Relaxed crystal structures

InGa3Te4 (P63mc), relaxed in r2SCAN+rVV10:
{"group": "P6_3mc", "cell": {"a": 4.126, "c": 34.369}, "sites": [["In", "2a", 0, 0, 0], ["Ga", "2a", 0, 0, 0.0758], ["Ga", "2b", "1/3", "2/3", 0.2489], ["Ga", "2b", "1/3", "2/3", 0.3196], ["Te", "2a", 0, 0, 0.2131], ["Te", "2a", 0, 0, 0.3555], ["Te", "2b", "1/3", "2/3", 0.457], ["Te", "2b", "1/3", "2/3", 0.6119]]}

Pb3SnTe4 (Cmmm), relaxed in r2SCAN+rVV10:
{"group": "Cmmm", "cell": {"a": 12.906, "b": 9.122, "c": 4.564}, "sites": [["Sn", "2a", 0, 0, 0], ["Pb", "2b", 0.5, 0, 0], ["Pb", "4f", 0.25, 0.25, 0.5], ["Te", "4g", 0.2473, 0, 0], ["Te", "4j", 0, 0.2447, 0.5]]}

Pb3SnTe4 (Cmmm), relaxed in r2SCANh:
{"group": "Cmmm", "cell": {"a": 12.979, "b": 9.176, "c": 4.585}, "sites": [["Sn", "2a", 0, 0, 0], ["Pb", "2b", 0.5, 0, 0], ["Pb", "4f", 0.25, 0.25, 0.5], ["Te", "4g", 0.2474, 0, 0], ["Te", "4j", 0, 0.2448, 0.5]]}
